Relaxed crystal structures

ScTa3N6 (C2/m), relaxed in r2SCAN:
{"group": "I2/m", "cell": {"a": 11.305, "b": 3.931, "c": 12.162, "beta": 89.66}, "sites": [["Ta", "4i", 0.1417, 0, 0.2089], ["Ta", "4i", 0.7993, 0, 0.1042], ["Sc", "4i", 0.3823, 0, 0.084], ["Ta", "4i", 0.9113, 0, 0.345], ["N", "4i", 0.1857, 0, 0.0504], ["N", "4i", 0.955, 0, 0.1917], ["N", "4i", 0.1744, 0.5, 0.2472], ["N", "4i", 0.7687, 0.5, 0.1442], ["N", "4i", 0.42, 0.5, 0.1154], ["N", "4i", 0.8937, 0.5, 0.4007]]}

ScW3N6 (C2/m), no spin, relaxed in r2SCAN:
{"group": "I2/m", "cell": {"a": 10.956, "b": 4.062, "c": 10.775, "beta": 90.38}, "sites": [["W", "4i", 0.1311, 0, 0.2118], ["W", "4i", 0.7929, 0, 0.1329], ["Sc", "4i", 0.3796, 0, 0.0878], ["W", "4i", 0.9088, 0, 0.3944], ["N", "4i", 0.1813, 0, 0.0379], ["N", "4i", 0.9603, 0, 0.1881], ["N", "4i", 0.1671, 0.5, 0.2259], ["N", "4i", 0.7691, 0.5, 0.1697], ["N", "4i", 0.3976, 0.5, 0.0873], ["N", "4i", 0.9127, 0.5, 0.3895]]}

Sc3WN5 (R-3), relaxed in r2SCAN:
{"group": "R-3", "cell": {"a": 5.611, "c": 31.54}, "sites": [["W", "6c", 0, 0, 0.0591], ["Sc", "18f", 0.6454, 0.0044, 0.1254], ["N", "3a", 0, 0, 0], ["N", "18f", 0.29, -0.0019, 0.0878], ["N", "6c", 0, 0, 0.1714], ["N", "3b", 0, 0, 0.5]]}

ScNb3N6 (C2/m), relaxed in r2SCAN:
{"group": "I2/m", "cell": {"a": 11.285, "b": 3.932, "c": 12.265, "beta": 89.63}, "sites": [["Nb", "4i", 0.1417, 0, 0.2097], ["Nb", "4i", 0.7986, 0, 0.101], ["Sc", "4i", 0.3848, 0, 0.0844], ["Nb", "4i", 0.91, 0, 0.3428], ["N", "4i", 0.1879, 0, 0.0517], ["N", "4i", 0.9543, 0, 0.1918], ["N", "4i", 0.1734, 0.5, 0.2478], ["N", "4i", 0.7698, 0.5, 0.142], ["N", "4i", 0.421, 0.5, 0.1177], ["N", "4i", 0.8943, 0.5, 0.4024]]}

Ce3Sc4N8 (R-3m), relaxed in r2SCAN:
{"group": "R-3m", "cell": {"a": 6.611, "c": 16.648}, "sites": [["Ce", "9e", 0.5, 0, 0], ["Sc", "3b", 0, 0, 0.5], ["Sc", "9d", 0.5, 0, 0.5], ["N", "6c", 0, 0, 0.2408], ["N", "18h", 0.1761, 0.8239, 0.0898]]}

ScWN3 (I4/m), relaxed in r2SCAN:
{"group": "I4/m", "cell": {"a": 12.227, "c": 3.636}, "sites": [["Sc", "8h", 0.1043, 0.3508, 0], ["W", "8h", 0.0925, 0.7984, 0], ["N", "8h", 0.0514, 0.1732, 0], ["N", "8h", 0.0732, 0.6379, 0], ["N", "8h", 0.282, 0.3491, 0]]}

Sc6ReN8 (Fm-3m), relaxed in r2SCAN:
{"group": "Fm-3m", "cell": {"a": 8.891}, "sites": [["Re", "4a", 0, 0, 0], ["Sc", "24d", 0, 0.25, 0.25], ["N", "8c", 0.25, 0.25, 0.25], ["N", "24e", 0.2284, 0, 0]]}

Sc2W3N6 (Cm), relaxed in r2SCAN:
{"group": "Cm", "cell": {"a": 5.052, "b": 8.738, "c": 5.694, "beta": 107.27}, "sites": [["Sc", "4b", 0, 0.1667, 0], ["W", "2a", 0.3333, 0, 0.4954], ["W", "4b", 0.3247, 0.3346, 0.48], ["N", "2a", 0.0632, 0, 0.7211], ["N", "2a", 0.924, 0, 0.2506], ["N", "4b", 0.0779, 0.3269, 0.7205], ["N", "4b", 0.4128, 0.1672, 0.2497]]}

Sc8WN10 (C2/m), relaxed in LDA:
{"group": "C2/m", "cell": {"a": 5.413, "b": 15.309, "c": 5.413, "beta": 109.83}, "sites": [["W", "2a", 0, 0, 0], ["Sc", "4g", 0, 0.4026, 0], ["Sc", "4h", 0, 0.0982, 0.5], ["Sc", "4g", 0, 0.2013, 0], ["Sc", "4h", 0, 0.3063, 0.5], ["N", "4i", 0.2241, 0, 0.7756], ["N", "8j", 0.2287, 0.0983, 0.2284], ["N", "8j", 0.2529, 0.1984, 0.7456]]}

Sc7WN9 (R3), relaxed in LDA:
{"group": "R3", "cell": {"a": 5.394, "c": 22.473}, "sites": [["W", "3a", 0, 0, 0.0014], ["Sc", "3a", 0, 0, 0.6669], ["Sc", "9b", 0.6573, -0.0059, 0.1104], ["Sc", "9b", 0.3312, -0.0094, 0.8913], ["N", "9b", 0.3145, 0.0197, 0.0549], ["N", "9b", 0.7045, 0.0208, 0.9463], ["N", "3a", 0, 0, 0.1686], ["N", "3a", 0, 0, 0.4998], ["N", "3a", 0, 0, 0.8331]]}

ScRe3N6 (P6322), relaxed in r2SCAN:
{"group": "P6_322", "cell": {"a": 4.854, "c": 11.059}, "sites": [["Sc", "2c", "1/3", "2/3", 0.25], ["Re", "6g", 0.3319, 0, 0], ["N", "12i", 0.6629, -0.0025, 0.1134]]}

ScRe3N6 (P63/mcm), relaxed in r2SCAN:
{"group": "P6_3/mcm", "cell": {"a": 4.856, "c": 11.063}, "sites": [["Sc", "2b", 0, 0, 0], ["Re", "6g", 0.3363, 0, 0.25], ["N", "12k", 0.6709, 0, 0.1367]]}

ScRe3N6 (Cm), relaxed in r2SCAN:
{"group": "Cm", "cell": {"a": 4.983, "b": 8.737, "c": 5.487, "beta": 105.31}, "sites": [["Sc", "2a", 0, 0, 0], ["Re", "2a", 0.4832, 0, 0.5124], ["Re", "4b", 0.0211, 0.1925, 0.4914], ["N", "2a", 0.26, 0, 0.7323], ["N", "2a", 0.814, 0, 0.3319], ["N", "4b", 0.2531, 0.3343, 0.7345], ["N", "4b", 0.2797, 0.1617, 0.2534]]}
